Relaxed crystal structures

Na2Ba6Ni (Fm-3m), relaxed in r2SCAN:
{"group": "Fm-3m", "cell": {"a": 12.468}, "sites": [["Na", "8c", 0.25, 0.25, 0.25], ["Ba", "24e", 0.2432, 0, 0], ["Ni", "4a", 0, 0, 0]]}

Ce2Rh6Be (Fm-3m), relaxed in r2SCAN:
{"group": "Fm-3m", "cell": {"a": 8.263}, "sites": [["Ce", "8c", 0.25, 0.25, 0.25], ["Rh", "24e", 0.2624, 0, 0], ["Be", "4a", 0, 0, 0]]}

Ba2Sr6Ni (Fm-3m), relaxed in r2SCAN:
{"group": "Fm-3m", "cell": {"a": 12.316}, "sites": [["Ba", "8c", 0.25, 0.25, 0.25], ["Sr", "24e", 0.241, 0, 0], ["Ni", "4a", 0, 0, 0]]}

Ba2Sr6Ni (Fm-3m), relaxed in PBEsol:
{"group": "Fm-3m", "cell": {"a": 12.008}, "sites": [["Ba", "8c", 0.25, 0.25, 0.25], ["Sr", "24e", 0.2414, 0, 0], ["Ni", "4a", 0, 0, 0]]}
